Relaxed structures: P6/mmm TaB2(0001) on P63/mmc Ta2GaC(0001)

1 cell of TaB2(0001) on 1 of Ta2GaC(0001), with [2-1-10] along [11-20]; the film is strained by +0.5% and +0.5% in the plane and −0.2% along its normal. The learned potential PET-MAD placed the film on the substrate, for up to three pairs of terminations. DFT then relaxed up to 6 Å on each side of the interface, with the rest of the substrate held and the rest of the film rigid, and the same atoms of each slab alone.

The strained slab of P6/mmm TaB2(0001) alone (8 B and 4 Ta atoms), relaxed in r2SCAN+rVV10:
12
Lattice="3.0966 0 0 -1.5483 2.6817 0 0 0 25.6" pbc="T T F"
Ta 0.006 1.791 7.163
B 0.005 0.003 8.656
B 1.556 0.896 8.656
Ta 0.006 1.791 10.32
B 0.006 0.003 11.964
B 1.554 0.897 11.964
Ta 0.006 1.791 13.616
B 0.006 0.003 15.251
B 1.554 0.896 15.251
Ta 0.006 1.788 16.88
B 0.007 0 18.502
B 1.557 0.895 18.501

The interface (8 B, 2 C, 2 Ga and 8 Ta atoms), relaxed in r2SCAN+rVV10:
20
Lattice="3.0966 0 0 -1.5483 2.6817 0 0 0 38.4" pbc="T T F"
Ga 0.002 1.788 6.928
Ta 1.55 0.899 9.053
C 0.002 0.003 10.289
Ta 0 1.792 11.547
Ga 1.548 0.894 13.7
Ta 0.015 1.781 15.845
C 3.091 0.004 17.07
Ta 1.539 0.9 18.396
B -0.009 1.794 20.039
B 3.08 0.011 20.07
Ta 1.534 0.904 21.708
B 3.085 0.008 23.343
B -0.011 1.796 23.355
Ta 1.538 0.901 24.993
B 3.086 0.007 26.645
B -0.01 1.795 26.645
Ta 1.538 0.9 28.293
B 3.084 0.006 29.961
B -0.012 1.796 29.961
Ta 1.536 0.901 31.51

The strained slab of P6/mmm TaB2(0001) alone (8 B and 4 Ta atoms), relaxed in r2SCAN+rVV10:
12
Lattice="3.0966 0 0 -1.5483 2.6817 0 0 0 25.6" pbc="T T F"
B 0.001 0.002 7.083
B -0.003 1.791 7.083
Ta 1.547 0.896 8.736
B 0.002 0.001 10.34
B -0.005 1.792 10.34
Ta 1.547 0.897 11.985
B -0.001 0.003 13.637
B -0.001 1.791 13.637
Ta 1.547 0.895 15.285
B 3.093 0.001 16.953
B -0.003 1.791 16.953
Ta 1.545 0.896 18.502
